Relaxed surfaces of AuKIn2S4 (P-3m1)

Miller indices refer to the conventional cell with roughly a = 3.8 Å, c = 14.9 Å. A slab's termination, or an adsorbate's site, needn't be the most stable one. Unless it was free, the lattice is the bulk crystal's, which may come from another functional.

A (01-12) slab (4 Au, 8 In, 4 K and 16 S atoms), relaxed in r2SCAN+rVV10:
32
Lattice="3.8664 0 0 0 16.0133 0 0 0 26.5892" pbc="T T F"
S 0 1.987 7.706
K 1.933 7.88 8.361
In 1.933 3.424 8.545
S 0 5.337 8.574
S 0 10.538 8.714
Au 0 0.005 8.862
In 1.933 12.056 9.448
S 0 13.879 9.702
S 1.933 3.45 11.054
In 0 5.25 11.177
S 1.933 6.985 11.548
K 0 9.398 11.645
Au 1.933 1.366 11.966
S 1.933 11.814 12.01
In 0 13.608 12.333
S 1.933 15.261 12.791
S 0 4.953 13.798
In 1.933 6.607 14.256
Au 0 2.835 14.623
S 0 8.4 14.579
K 1.933 10.817 14.944
S 0 13.23 15.041
In 1.933 14.964 15.413
S 0 0.751 15.535
S 1.933 6.335 16.887
In 0 8.159 17.141
Au 1.933 4.196 17.727
S 1.933 9.676 17.875
In 0 0.777 18.044
S 1.933 14.877 18.016
K 0 12.335 18.228
S 1.933 2.214 18.883

A (01-13) slab (8 Au, 16 In, 8 K and 32 S atoms), relaxed in r2SCAN+rVV10 with the first 18 atoms held:
64
Lattice="7.7329 0 0 -1.9332 17.6772 0 0 0 26.581" pbc="T T F"
Au 0 0 11.913
Au 3.866 0 11.913
S 1.933 12.229 12.963
S 5.8 12.229 12.963
In 0 14.048 13.063
In 3.866 14.048 13.063
S 1.933 15.804 13.207
S 5.8 15.804 13.207
K 0 9.79 13.29
K 3.866 9.79 13.29
S 1.933 3.776 13.374
S 5.8 3.776 13.374
In 0 5.532 13.518
In 3.866 5.532 13.518
S 1.933 7.351 13.618
S 5.8 7.351 13.618
Au 1.933 1.903 14.668
Au 5.8 1.903 14.668
K -0.003 5.467 7.402
S -0.01 17.624 7.737
S 3.876 17.626 7.736
S 1.96 3.377 8.096
S 5.767 3.379 8.098
In -0.001 1.537 8.329
In 3.865 1.504 8.309
Au -0.005 15.859 9.202
Au 3.872 15.865 9.207
S 0 10.414 10.038
S 3.866 10.431 10.031
K 1.964 7.944 10.396
K 5.766 7.944 10.396
In 1.933 12.074 10.429
In 5.8 12.074 10.429
S 0.001 13.89 10.387
S 3.868 13.897 10.391
In 1.946 3.72 10.686
In 5.785 3.718 10.686
S 3.864 1.942 10.776
S 0.001 1.961 10.796
S -0.001 5.526 10.776
S 3.866 5.509 10.859
S 0.001 14.071 15.722
S 3.867 14.054 15.805
S 0.002 17.638 15.805
S 3.866 17.619 15.785
In 1.921 15.86 15.895
In 5.814 15.862 15.895
S -0.002 5.683 16.19
S 3.866 5.69 16.194
In 1.933 7.506 16.152
In 5.799 7.506 16.152
K 1.902 11.636 16.185
K 5.833 11.636 16.185
S 0 9.149 16.55
S 3.866 9.166 16.543
Au -0.006 3.715 17.374
Au 3.871 3.721 17.379
In 1.934 0.399 18.272
In 5.8 0.366 18.252
S 1.906 16.203 18.485
S 5.832 16.201 18.483
S -0.01 1.954 18.845
S 3.877 1.956 18.844
K 3.869 14.113 19.179
